Relaxed structures from a DFT study of P at the (10-12)[1-210] symmetric tilt grain boundary in hcp Ru

They can include metastable forms and reference structures, such as a clean host or a free molecule. Learned potentials proposed many of the starting structures, and made any amorphous part.

A bicrystal and its third vector (PRu127), relaxed in r2SCAN:
128
Lattice="5.4082 6.3328 0 -5.4082 6.3328 0 0 0 25.3275" pbc="T T T"
Ru 0.001 1.257 0
Ru -2.703 3.849 0
Ru 0.003 3.848 0
Ru 2.705 3.848 0
Ru -2.703 7.59 0
Ru 0 7.59 0
Ru 2.705 7.592 0
Ru -0.002 10.181 0
Ru -4.055 5.697 1.309
Ru -1.352 5.697 1.309
Ru 1.352 5.698 1.308
Ru 4.058 5.698 1.308
Ru -1.352 2.965 1.949
Ru 1.353 9.298 1.949
Ru 1.352 2.965 1.953
Ru -1.351 9.297 1.953
Ru 0 0.967 2.921
Ru -2.703 7.301 2.923
Ru 0.002 7.3 2.921
Ru 2.705 7.303 2.92
Ru -2.703 4.722 3.441
Ru 0.001 4.722 3.443
Ru 2.705 4.721 3.445
Ru 0 11.055 3.443
Ru -1.35 2.733 4.528
Ru 1.353 2.733 4.532
Ru -1.353 9.066 4.532
Ru 1.351 9.066 4.528
Ru -4.056 6.476 5.026
Ru -1.351 6.476 5.026
Ru 1.354 6.475 5.023
Ru 4.056 6.475 5.023
Ru -2.703 4.464 6.069
Ru 0.003 4.463 6.072
Ru 2.705 4.454 6.087
Ru -0.001 10.796 6.072
Ru 0.001 1.864 6.617
Ru -2.703 8.191 6.624
Ru 0 8.197 6.617
Ru 2.705 8.192 6.618
Ru -4.06 6.185 7.663
Ru -1.346 6.185 7.662
Ru 1.35 6.182 7.673
Ru 4.06 6.182 7.673
Ru -1.349 3.591 8.149
Ru 1.352 9.923 8.149
Ru 1.352 3.602 8.176
Ru -1.349 9.935 8.176
Ru 0.004 1.599 9.25
Ru -0.002 7.932 9.25
Ru 2.705 7.929 9.229
Ru -2.703 7.942 9.253
Ru 2.705 5.34 9.775
Ru -2.703 5.37 9.763
Ru 0 5.356 9.789
Ru 0.001 11.689 9.789
Ru -1.364 3.374 10.706
Ru 1.366 9.707 10.706
Ru 1.378 3.337 10.794
Ru -1.377 9.669 10.794
Ru -4.044 6.994 11.36
Ru -1.362 6.994 11.361
Ru 1.361 6.962 11.359
Ru 4.05 6.961 11.359
Ru -0.104 2.481 12.664
Ru 2.705 5.032 12.663
Ru -2.703 5.081 12.66
Ru 0.001 5.076 12.665
P -2.703 8.745 12.663
Ru 0.106 8.813 12.664
Ru 2.705 8.813 12.663
Ru 0.002 11.408 12.665
Ru -4.044 6.993 13.967
Ru -1.362 6.993 13.968
Ru 1.361 6.96 13.968
Ru 4.05 6.96 13.969
Ru 1.38 3.338 14.533
Ru -1.377 9.671 14.533
Ru -1.364 3.375 14.621
Ru 1.367 9.707 14.621
Ru 0.001 5.356 15.54
Ru 0.002 11.689 15.54
Ru 2.706 5.341 15.554
Ru -2.703 5.371 15.567
Ru 0.004 1.6 16.076
Ru -2.703 7.942 16.074
Ru -0.002 7.932 16.076
Ru 2.705 7.93 16.096
Ru -1.35 3.59 17.178
Ru 1.351 3.601 17.151
Ru -1.349 9.934 17.151
Ru 1.351 9.923 17.178
Ru -4.06 6.187 17.665
Ru -1.346 6.187 17.665
Ru 1.351 6.183 17.655
Ru 4.06 6.183 17.655
Ru 0.002 1.864 18.712
Ru -2.703 8.192 18.705
Ru 0.001 8.197 18.712
Ru 2.705 8.191 18.71
Ru 2.705 4.455 19.239
Ru -2.703 4.465 19.257
Ru 0.003 4.463 19.254
Ru -0.001 10.796 19.254
Ru -4.056 6.475 20.302
Ru -1.35 6.475 20.302
Ru 1.354 6.474 20.304
Ru 4.057 6.474 20.304
Ru -1.35 2.733 20.799
Ru 1.354 2.734 20.795
Ru -1.352 9.067 20.795
Ru 1.353 9.066 20.799
Ru -2.703 4.722 21.887
Ru 0.001 4.722 21.886
Ru 2.705 4.72 21.884
Ru 0.001 11.055 21.886
Ru 0 0.968 22.405
Ru -2.703 7.301 22.403
Ru 0.002 7.3 22.405
Ru 2.705 7.302 22.405
Ru -1.352 2.965 23.378
Ru 1.352 2.965 23.375
Ru -1.351 9.297 23.375
Ru 1.353 9.298 23.378
Ru -4.055 5.697 24.018
Ru -1.352 5.697 24.018
Ru 1.352 5.698 24.019
Ru 4.058 5.698 24.019

A bicrystal and its third vector (PRu63), relaxed in r2SCAN:
64
Lattice="5.4082 0 0 2.7041 6.3328 0.0001 0 0.0003 25.2826" pbc="T T T"
Ru 2.707 1.261 0.001
Ru 5.411 1.261 0.002
Ru 2.706 3.847 0
Ru 5.412 3.852 0
Ru 4.057 5.702 1.309
Ru 6.765 5.703 1.309
Ru 1.354 2.971 1.952
Ru 4.06 2.971 1.952
Ru 2.707 0.972 2.921
Ru 5.411 0.969 2.924
Ru 2.707 4.723 3.446
Ru 5.411 4.726 3.446
Ru 1.355 2.736 4.53
Ru 4.059 2.736 4.53
Ru 1.358 0.147 5.028
Ru 4.056 0.148 5.027
Ru 2.707 4.467 6.074
Ru 5.411 4.46 6.082
Ru 2.707 1.863 6.62
Ru 5.411 1.868 6.617
Ru 4.066 6.189 7.666
Ru 6.756 6.188 7.667
Ru 4.062 3.607 8.167
Ru 6.76 3.607 8.167
Ru 2.707 1.609 9.244
Ru 5.41 1.597 9.243
Ru 2.707 5.343 9.768
Ru 5.411 5.377 9.799
Ru 4.104 3.351 10.758
Ru 6.716 3.35 10.759
Ru 1.33 0.661 11.34
Ru 4.084 0.66 11.341
P 5.414 2.422 12.641
Ru 2.709 2.491 12.641
Ru 5.411 5.049 12.642
Ru 2.706 5.087 12.642
Ru 1.33 0.66 13.943
Ru 4.084 0.659 13.943
Ru 4.104 3.349 14.525
Ru 6.717 3.349 14.525
Ru 2.707 5.341 15.515
Ru 5.411 5.375 15.484
Ru 2.707 1.607 16.04
Ru 5.41 1.595 16.041
Ru 4.062 3.605 17.116
Ru 6.76 3.605 17.116
Ru 4.066 6.187 17.617
Ru 6.756 6.187 17.617
Ru 2.707 1.861 18.663
Ru 5.411 1.866 18.666
Ru 2.707 4.465 19.21
Ru 5.411 4.458 19.201
Ru 1.357 0.145 20.255
Ru 4.056 0.145 20.255
Ru 1.355 2.734 20.754
Ru 4.058 2.734 20.754
Ru 2.707 4.722 21.839
Ru 5.411 4.724 21.838
Ru 2.707 0.971 22.361
Ru 5.411 0.967 22.358
Ru 1.354 2.969 23.331
Ru 4.06 2.969 23.332
Ru 4.057 5.702 23.975
Ru 6.765 5.703 23.975

A bicrystal and its third vector (PRu31), relaxed in r2SCAN:
32
Lattice="2.7041 0 0 0 6.3328 -0.0003 0 -0.0012 25.1178" pbc="T T T"
Ru 0 1.265 0
Ru 0 3.854 0.001
Ru 1.352 5.705 1.309
Ru 1.352 2.97 1.949
Ru 0 0.971 2.925
Ru 0 4.725 3.448
Ru 1.352 2.734 4.527
Ru 1.352 0.143 5.031
Ru 0 4.457 6.083
Ru 0 1.867 6.612
Ru 1.352 6.197 7.663
Ru 1.352 3.615 8.18
Ru 2.704 1.599 9.218
Ru 2.704 5.333 9.781
Ru 1.352 3.321 10.849
Ru 1.352 0.676 11.27
P 2.704 2.341 12.56
Ru 2.704 5.127 12.56
Ru 1.352 0.676 13.849
Ru 1.352 3.322 14.271
Ru 2.704 5.334 15.339
Ru 2.704 1.6 15.901
Ru 1.352 3.616 16.939
Ru 1.352 6.199 17.457
Ru 2.704 1.868 18.507
Ru 2.704 4.459 19.037
Ru 1.352 0.144 20.089
Ru 1.352 2.736 20.592
Ru 0 4.727 21.67
Ru 0 0.972 22.195
Ru 1.352 2.971 23.17
Ru 1.352 5.703 23.81
